Relaxed structures: P42/mnm IrO2(110) on Pm-3m Mg3NF3(100)

4 cells of IrO2(110) on 5 of Mg3NF3(100), with [1-1-2] along [012]; the film is strained by +4.6% and +4.6% in the plane and −1.9% along its normal. The learned potential PET-MAD placed the film on the substrate, for up to three pairs of terminations. DFT then relaxed up to 6 Å on each side of the interface, with the rest of the substrate held and the rest of the film rigid, and the same atoms of each slab alone.

The interface (75 F, 32 Ir, 75 Mg, 25 N and 64 O atoms), relaxed in r2SCAN+rVV10:
271
Lattice="4.1812 8.3625 0 -8.3625 4.1812 0 0 0 46.08" pbc="T T F"
Mg -2.095 2.087 6.93
F -0.005 2.088 6.861
F -6.278 4.179 6.86
F -2.097 4.179 6.86
F 2.084 4.179 6.86
Mg -6.276 6.268 6.93
F -4.186 6.27 6.861
Mg -2.095 6.268 6.93
F -0.005 6.27 6.861
Mg 2.087 6.268 6.93
F -2.097 8.361 6.86
F 2.084 8.361 6.86
Mg -2.095 10.449 6.93
F -4.186 10.451 6.861
F -0.005 10.451 6.861
N -2.094 2.088 8.983
Mg -0.004 2.087 8.958
Mg -6.277 4.179 8.956
F -4.185 4.179 8.995
Mg -2.096 4.179 8.956
F -0.004 4.179 8.995
Mg 2.085 4.179 8.956
N -6.275 6.269 8.983
Mg -4.185 6.269 8.958
N -2.094 6.269 8.983
Mg -0.004 6.269 8.958
N 2.087 6.269 8.983
F -4.185 8.361 8.995
Mg -2.096 8.36 8.956
F -0.004 8.36 8.995
Mg 2.085 8.36 8.956
F 4.178 8.361 8.995
Mg -4.185 10.45 8.958
Mg -0.004 10.45 8.958
N -2.094 10.451 8.983
Mg -2.092 2.089 11.074
F -0.002 2.089 11.075
F -6.276 4.18 11.075
F -2.094 4.18 11.075
F 2.087 4.18 11.075
Mg -6.273 6.271 11.074
F -4.183 6.27 11.075
Mg -2.092 6.271 11.074
F -0.002 6.271 11.075
Mg 2.089 6.271 11.074
F -2.094 8.361 11.075
F 2.087 8.361 11.075
F -4.183 10.452 11.075
Mg -2.092 10.452 11.074
F -0.002 10.452 11.075
F 0 0 13.17
Mg -4.181 2.091 13.17
N -2.091 2.091 13.17
Mg 0 2.091 13.17
Mg -6.272 4.181 13.17
F -4.181 4.181 13.17
Mg -2.091 4.181 13.17
F 0 4.181 13.17
Mg 2.091 4.181 13.17
N -6.272 6.272 13.17
Mg -4.181 6.272 13.17
N -2.091 6.272 13.17
Mg 0 6.272 13.17
N 2.091 6.272 13.17
F -4.181 8.362 13.17
Mg -2.091 8.363 13.17
F 0 8.363 13.17
Mg 2.091 8.362 13.17
Mg -4.181 10.453 13.17
N -2.091 10.453 13.17
F -4.181 2.091 15.261
Mg -2.091 2.091 15.261
F 0 2.091 15.261
F -6.272 4.181 15.261
F -2.091 4.181 15.261
F 2.091 4.181 15.261
Mg -6.272 6.272 15.261
F -4.181 6.272 15.261
Mg -2.091 6.272 15.261
F 0 6.272 15.261
Mg 2.091 6.272 15.261
F -2.091 8.363 15.261
F 2.091 8.362 15.261
F -4.181 10.453 15.261
Mg -2.091 10.453 15.261
F 0 0 17.352
Mg -4.181 2.091 17.352
N -2.091 2.091 17.352
Mg 0 2.091 17.352
Mg -6.272 4.181 17.352
F -4.181 4.181 17.352
Mg -2.091 4.181 17.352
F 0 4.181 17.352
Mg 2.091 4.181 17.352
N -6.272 6.272 17.352
Mg -4.181 6.272 17.352
N -2.091 6.272 17.352
Mg 0 6.272 17.352
N 2.091 6.272 17.352
F -4.181 8.362 17.352
Mg -2.091 8.363 17.352
F 0 8.363 17.352
Mg 2.091 8.362 17.352
Mg -4.181 10.453 17.352
N -2.091 10.453 17.352
F -4.181 2.091 19.442
Mg -2.091 2.091 19.442
F 0 2.091 19.442
F -6.272 4.181 19.442
F -2.091 4.181 19.442
F 2.091 4.181 19.442
Mg -6.272 6.272 19.442
F -4.181 6.272 19.442
Mg -2.091 6.272 19.442
F 0 6.272 19.442
Mg 2.091 6.272 19.442
F -2.091 8.363 19.442
F 2.091 8.362 19.442
F -4.181 10.453 19.442
Mg -2.091 10.453 19.442
Mg -4.181 2.091 21.547
Mg -6.266 4.196 21.541
F -4.179 4.171 21.506
Mg 2.091 4.182 21.505
N -6.269 6.294 21.527
Mg -4.166 6.274 21.534
N -2.09 6.272 21.528
Mg -0.015 6.27 21.534
N 2.088 6.25 21.527
Mg 2.086 8.348 21.541
F -0.001 8.373 21.506
F 0 0 21.568
N -2.068 2.073 21.556
Mg 0.013 2.092 21.556
Mg -2.089 4.173 21.57
F 0.009 4.168 21.555
F -4.189 8.376 21.554
Mg -2.092 8.371 21.57
Mg -4.194 10.453 21.557
N -2.112 10.472 21.556
Mg -2.106 1.977 23.646
F -4.18 2.091 23.614
F -2.101 4.152 23.621
F -6.21 4.267 23.619
Mg -6.157 6.253 23.593
F -4.214 6.28 23.579
Mg -2.09 6.272 23.626
F 0.034 6.265 23.579
Mg 1.978 6.292 23.594
F 2.031 8.278 23.619
F -2.078 8.393 23.621
Mg -2.074 10.568 23.646
F 0.203 2.071 23.813
F -4.382 10.475 23.813
F 2.091 4.181 23.886
N -2.088 6.273 25.614
N -2.143 2.116 25.653
F 0.1 4.091 25.716
F -8.36 4.183 25.701
Mg -2.034 4.183 25.742
Mg -2.144 8.363 25.741
F -4.277 8.455 25.718
N -2.034 10.43 25.653
Mg -4.179 2.092 25.759
Mg -0.053 2.093 25.849
Mg -4.125 10.454 25.849
Mg -6.269 8.364 25.966
Mg -6.417 4.012 26.516
Mg -0.258 6.077 26.521
Mg -3.918 6.469 26.521
Mg 2.241 8.534 26.516
N 1.907 6.175 26.551
N -6.083 6.372 26.552
F -4.344 3.917 26.686
F 0.168 8.63 26.686
O -0.521 1.535 27.693
O -1.5 4.702 27.655
O -2.676 7.846 27.656
O -3.655 11.014 27.692
O 0.907 3.796 28.637
O -4.033 5.632 28.647
Ir 1.634 5.784 28.599
Ir -5.807 6.762 28.6
O -0.141 6.914 28.648
O -5.08 8.751 28.637
O -6.404 4.769 28.684
O 2.23 7.778 28.683
O -2.966 2.499 28.813
Ir -1.034 3.139 28.836
Ir -4.642 3.66 28.821
Ir -2.087 6.274 28.839
Ir 0.468 8.887 28.821
Ir -3.14 9.41 28.837
O -1.207 10.047 28.812
Ir -8.359 4.184 28.875
O -0.507 1.572 30.003
O -1.556 4.713 29.982
O -2.617 7.837 29.982
O -3.667 10.977 30.003
O 1.555 5.733 30.647
O -5.728 6.816 30.647
O -4.742 3.65 30.725
O 0.57 8.899 30.724
Ir -6.267 8.365 31.844
Ir -0.521 1.57 31.9
Ir -4.176 2.093 31.888
O -2.227 2.747 31.894
O 0.143 3.532 31.883
O -7.178 4.586 31.891
Ir -1.564 4.707 31.892
Ir -5.234 5.247 31.862
O -3.274 5.883 31.878
O -0.898 6.667 31.878
Ir 1.062 7.302 31.862
Ir -2.608 7.843 31.892
O 3.006 7.964 31.891
O -4.315 9.018 31.883
O -1.944 9.803 31.895
Ir -3.652 10.98 31.9
O -4.698 3.661 33.04
O 1.573 5.752 33.04
O -5.744 6.797 33.04
O 0.528 8.888 33.04
O -0.519 1.572 33.816
O -1.564 4.708 33.816
O -2.61 7.844 33.816
O -3.655 10.98 33.816
O -2.987 2.492 34.994
Ir -1.041 3.139 34.991
Ir -4.701 3.665 34.993
O 0.903 3.789 34.994
Ir -8.359 4.184 34.991
O -6.414 4.834 34.994
O -4.033 5.628 34.994
Ir 1.571 5.755 34.993
Ir -2.087 6.275 34.991
Ir -5.746 6.801 34.993
O -0.142 6.925 34.994
O 2.239 7.719 34.994
O -5.078 8.764 34.994
Ir 0.526 8.891 34.993
Ir -3.132 9.411 34.991
O -1.187 10.061 34.994
O -0.525 1.569 36.147
O -1.57 4.705 36.147
O -2.616 7.841 36.147
O -3.661 10.977 36.147
O -4.699 3.667 36.923
O 1.573 5.758 36.923
O -5.744 6.803 36.923
O 0.528 8.894 36.923
Ir -0.521 1.579 38.048
Ir -1.566 4.715 38.048
Ir -2.611 7.851 38.048
Ir -3.657 10.987 38.048
Ir -4.176 2.1 38.14
Ir 2.096 4.19 38.14
Ir -5.221 5.235 38.14
Ir 1.051 7.326 38.14
O -2.223 2.75 38.177
O 0.139 3.538 38.18
O -7.178 4.583 38.18
O -3.268 5.886 38.177
O -0.906 6.674 38.18
O 3.003 7.977 38.177
O -4.314 9.022 38.177
O -1.951 9.81 38.18
O -4.697 3.668 39.233
O 1.575 5.759 39.233
O -5.742 6.804 39.233
O 0.529 8.895 39.233

The strained slab of P42/mnm IrO2(110) alone (32 Ir and 64 O atoms), relaxed in r2SCAN+rVV10:
96
Lattice="4.1812 8.3625 0 -8.3625 4.1812 0 0 0 25.6" pbc="T T F"
O -0.512 1.576 7.004
O -1.557 4.712 7.003
O -2.602 7.848 7.004
O -3.648 10.983 7.005
O -2.986 2.494 8.11
Ir -1.035 3.144 8.125
O 0.916 3.794 8.11
Ir -8.352 4.189 8.125
O -6.401 4.84 8.11
O -4.031 5.629 8.11
Ir -2.08 6.279 8.125
O -0.129 6.93 8.11
O 2.241 7.719 8.11
O -5.076 8.765 8.11
Ir -3.125 9.415 8.126
O -1.174 10.066 8.11
Ir -4.694 3.666 8.203
Ir 1.578 5.757 8.203
Ir -5.738 6.802 8.203
Ir 0.533 8.893 8.203
O -0.512 1.576 9.312
O -1.558 4.711 9.312
O -2.603 7.847 9.312
O -3.648 10.983 9.312
O -4.695 3.664 10.099
O 1.577 5.755 10.099
O -5.74 6.8 10.099
O 0.532 8.891 10.099
Ir -0.513 1.575 11.243
O -2.219 2.748 11.242
O 0.148 3.537 11.243
O -7.168 4.582 11.243
Ir -1.558 4.71 11.243
O -3.265 5.884 11.242
O -0.897 6.673 11.243
Ir -2.603 7.847 11.243
O 3.007 7.974 11.242
O -4.31 9.019 11.242
O -1.942 9.809 11.244
Ir -3.649 10.982 11.243
Ir -4.171 2.096 11.253
Ir -5.216 5.232 11.253
Ir 1.056 7.323 11.253
Ir -6.261 8.368 11.253
O -4.693 3.664 12.413
O 1.579 5.755 12.413
O -5.738 6.8 12.413
O 0.533 8.89 12.413
O -0.514 1.575 13.188
O -1.559 4.711 13.188
O -2.605 7.847 13.188
O -3.65 10.983 13.188
O -2.982 2.495 14.366
Ir -1.036 3.142 14.363
Ir -4.696 3.667 14.365
O 0.908 3.792 14.366
Ir -8.353 4.187 14.363
O -6.409 4.837 14.366
O -4.027 5.631 14.366
Ir 1.576 5.758 14.365
Ir -2.082 6.277 14.363
Ir -5.741 6.803 14.365
O -0.137 6.928 14.366
O 2.244 7.721 14.366
O -5.073 8.767 14.366
Ir 0.531 8.894 14.365
Ir -3.127 9.413 14.363
O -1.182 10.063 14.366
O -0.52 1.571 15.52
O -1.565 4.707 15.52
O -2.61 7.843 15.52
O -3.656 10.979 15.52
O -4.694 3.67 16.295
O 1.578 5.761 16.295
O -5.739 6.806 16.295
O 0.533 8.897 16.295
Ir -0.515 1.581 17.42
Ir -1.561 4.717 17.42
Ir -2.606 7.853 17.42
Ir -3.651 10.989 17.42
Ir -4.171 2.102 17.512
O -2.218 2.753 17.549
Ir -5.216 5.238 17.512
O -3.263 5.889 17.549
Ir 1.056 7.329 17.512
O 3.009 7.979 17.549
Ir -6.261 8.374 17.512
O -4.308 9.025 17.549
O 0.144 3.54 17.552
O -7.173 4.586 17.552
O -0.901 6.676 17.552
O -1.946 9.812 17.552
O -4.692 3.671 18.605
O 1.58 5.761 18.605
O -5.737 6.806 18.605
O 0.535 8.897 18.605

The interface (75 F, 32 Ir, 75 Mg, 25 N and 64 O atoms), relaxed in r2SCAN+rVV10:
271
Lattice="4.1812 8.3625 0 -8.3625 4.1812 0 0 0 46.08" pbc="T T F"
F -4.186 4.178 6.73
F -0.005 4.178 6.73
F -4.186 8.36 6.73
F -0.005 8.36 6.73
F 4.177 8.36 6.73
Mg -0.005 2.087 6.94
Mg -6.277 4.178 6.941
Mg -2.096 4.178 6.941
Mg 2.086 4.178 6.941
Mg -4.186 6.269 6.94
Mg -0.005 6.269 6.94
Mg -2.096 8.359 6.941
Mg 2.086 8.359 6.941
Mg -4.186 10.45 6.94
Mg -0.005 10.45 6.94
N -2.096 2.088 6.979
N -6.277 6.269 6.979
N -2.096 6.269 6.979
N 2.085 6.269 6.979
N -2.096 10.45 6.979
Mg -2.095 2.088 9.071
F -0.003 2.087 9.078
F -6.277 4.179 9.078
F -2.095 4.179 9.078
F 2.086 4.179 9.078
Mg -6.276 6.269 9.071
F -4.184 6.269 9.078
Mg -2.095 6.269 9.071
F -0.003 6.269 9.078
Mg 2.086 6.269 9.071
F -2.096 8.36 9.078
F 2.086 8.36 9.078
F -4.184 10.45 9.078
F -0.003 10.45 9.078
Mg -2.095 10.45 9.071
F 0 0 11.184
N -2.091 2.09 11.18
Mg -0.001 2.089 11.173
Mg -6.272 4.18 11.172
F -4.182 4.181 11.184
Mg -2.091 4.18 11.172
F 0 4.181 11.184
Mg 2.09 4.18 11.172
N -6.272 6.271 11.18
Mg -4.182 6.27 11.173
N -2.091 6.271 11.18
Mg -0.001 6.27 11.173
N 2.09 6.271 11.18
F -4.182 8.362 11.184
Mg -2.091 8.361 11.172
F 0 8.362 11.184
Mg 2.091 8.361 11.172
Mg -4.182 10.451 11.173
N -2.091 10.452 11.18
Mg -0.001 10.451 11.173
F -4.181 2.091 13.275
Mg -2.091 2.091 13.275
F 0 2.091 13.275
F -6.272 4.181 13.275
F -2.091 4.181 13.275
F 2.091 4.181 13.275
Mg -6.272 6.272 13.275
F -4.181 6.272 13.275
Mg -2.091 6.272 13.275
F 0 6.272 13.275
Mg 2.091 6.272 13.275
F -2.091 8.363 13.275
F 2.091 8.362 13.275
F -4.181 10.453 13.275
Mg -2.091 10.453 13.275
F 0 0 15.365
Mg -4.181 2.091 15.365
N -2.091 2.091 15.365
Mg 0 2.091 15.365
Mg -6.272 4.181 15.365
F -4.181 4.181 15.365
Mg -2.091 4.181 15.365
F 0 4.181 15.365
Mg 2.091 4.181 15.365
N -6.272 6.272 15.365
Mg -4.181 6.272 15.365
N -2.091 6.272 15.365
Mg 0 6.272 15.365
N 2.091 6.272 15.365
F -4.181 8.362 15.365
Mg -2.091 8.363 15.365
F 0 8.363 15.365
Mg 2.091 8.362 15.365
Mg -4.181 10.453 15.365
N -2.091 10.453 15.365
F -4.181 2.091 17.456
Mg -2.091 2.091 17.456
F 0 2.091 17.456
F -6.272 4.181 17.456
F -2.091 4.181 17.456
F 2.091 4.181 17.456
Mg -6.272 6.272 17.456
F -4.181 6.272 17.456
Mg -2.091 6.272 17.456
F 0 6.272 17.456
Mg 2.091 6.272 17.456
F -2.091 8.363 17.456
F 2.091 8.362 17.456
F -4.181 10.453 17.456
Mg -2.091 10.453 17.456
F 0 0 19.546
Mg -4.181 2.091 19.546
N -2.091 2.091 19.546
Mg 0 2.091 19.546
Mg -6.272 4.181 19.546
F -4.181 4.181 19.546
Mg -2.091 4.181 19.546
F 0 4.181 19.546
Mg 2.091 4.181 19.546
N -6.272 6.272 19.546
Mg -4.181 6.272 19.546
N -2.091 6.272 19.546
Mg 0 6.272 19.546
N 2.091 6.272 19.546
F -4.181 8.362 19.546
Mg -2.091 8.363 19.546
F 0 8.363 19.546
Mg 2.091 8.362 19.546
Mg -4.181 10.453 19.546
N -2.091 10.453 19.546
F -0.017 2.089 21.634
F -6.27 4.177 21.649
F -2.093 4.17 21.648
F 2.091 4.18 21.615
Mg -6.275 6.272 21.642
F -4.176 6.27 21.639
Mg -2.09 6.271 21.644
F -0.005 6.272 21.64
Mg 2.094 6.271 21.642
F 2.089 8.363 21.648
F -4.163 10.453 21.635
Mg -2.103 2.061 21.66
F -2.088 8.372 21.65
Mg -2.078 10.48 21.661
F -0.002 10.451 21.669
Mg -0.011 2.091 23.709
Mg -2.091 4.147 23.699
F -4.174 4.168 23.698
F -0.031 4.18 23.733
N 2.111 6.242 23.727
N -6.292 6.298 23.726
Mg -4.172 6.254 23.731
Mg -0.009 6.285 23.732
Mg -6.272 8.361 23.711
F -4.149 8.359 23.732
Mg -2.09 8.391 23.702
F -0.009 8.37 23.701
F 4.181 8.36 23.701
Mg -4.172 10.449 23.71
N -2.07 2.075 23.826
Mg -6.301 4.21 23.78
N -2.091 6.269 23.759
Mg 2.119 8.331 23.783
N -2.111 10.465 23.834
Mg 0.002 10.451 23.797
F -4.079 6.123 25.705
F -0.105 6.406 25.706
F -6.266 8.359 25.683
F 0 10.449 25.749
F -6.375 4.458 25.751
F 2.187 8.078 25.755
Mg 1.826 6.14 25.884
Mg -2.091 6.264 25.91
Mg -6.008 6.395 25.88
Mg -2.413 1.509 26.287
Mg -1.782 11.021 26.263
F -0.564 1.737 26.871
F -1.775 4.612 26.863
F -2.418 7.911 26.866
F -3.625 10.786 26.867
O -4.848 3.572 27.776
O 1.635 5.781 27.788
O -5.836 6.736 27.788
O 0.642 8.941 27.776
Ir -0.519 1.573 28.919
O -2.248 2.737 28.861
O 0.136 3.536 28.899
Ir 2.081 4.167 28.925
O -7.193 4.556 28.895
Ir -1.588 4.689 28.911
Ir -5.264 5.191 28.926
O -3.302 5.85 28.867
O -0.898 6.665 28.867
Ir 1.062 7.323 28.928
Ir -2.612 7.825 28.912
O 2.992 7.96 28.89
O -4.335 8.979 28.897
O -1.955 9.777 28.872
Ir -0.012 10.438 28.946
Ir -3.681 10.942 28.919
O -4.723 3.643 30.096
O 1.557 5.733 30.091
O -5.76 6.78 30.09
O 0.52 8.871 30.096
O -0.531 1.547 30.842
O -1.562 4.695 30.834
O -2.645 7.814 30.834
O -3.676 10.963 30.842
O -3.012 2.47 32.01
Ir -1.057 3.119 32.003
Ir -4.717 3.644 32.013
O 0.895 3.77 32.011
O -6.422 4.818 32.014
O -4.056 5.604 32.011
Ir 1.553 5.732 32.011
Ir -2.104 6.254 32.001
Ir -5.761 6.78 32.011
O -0.153 6.907 32.01
O 2.215 7.693 32.014
Ir 4.168 8.345 32.005
O -5.103 8.742 32.013
Ir 0.509 8.867 32.013
Ir -3.151 9.39 32.003
O -1.196 10.04 32.008
O -0.536 1.55 33.167
O -1.581 4.686 33.167
O -2.627 7.822 33.167
O -3.672 10.958 33.167
O -4.719 3.642 33.943
O 1.552 5.733 33.943
O -5.765 6.778 33.943
O 0.507 8.869 33.943
Ir -0.539 1.553 35.12
O -2.252 2.723 35.121
O 0.13 3.517 35.12
Ir 2.075 4.164 35.117
O -7.188 4.562 35.12
Ir -1.584 4.689 35.12
Ir -5.242 5.209 35.117
O -3.297 5.859 35.121
O -0.916 6.653 35.12
Ir 1.03 7.3 35.117
Ir -2.629 7.825 35.12
O 2.975 7.95 35.121
O -4.342 8.995 35.121
O -1.961 9.789 35.12
Ir -0.015 10.435 35.117
Ir -3.675 10.961 35.12
O -4.725 3.639 36.274
O 1.547 5.729 36.274
O -5.771 6.775 36.274
O 0.501 8.865 36.274
O -0.537 1.556 37.049
O -1.582 4.692 37.049
O -2.627 7.828 37.049
O -3.673 10.964 37.049
Ir -4.721 3.649 38.174
Ir 1.551 5.74 38.174
Ir -5.766 6.785 38.174
Ir 0.506 8.876 38.174
O -3.016 2.472 38.307
Ir -1.059 3.124 38.267
O 0.894 3.775 38.304
O -6.423 4.82 38.304
O -4.061 5.608 38.307
Ir -2.104 6.26 38.267
O -0.151 6.911 38.304
O 2.211 7.699 38.307
Ir 4.168 8.351 38.267
O -5.106 8.744 38.307
Ir -3.15 9.396 38.267
O -1.197 10.047 38.304
O -0.535 1.557 39.359
O -1.58 4.693 39.359
O -2.626 7.829 39.359
O -3.671 10.965 39.359
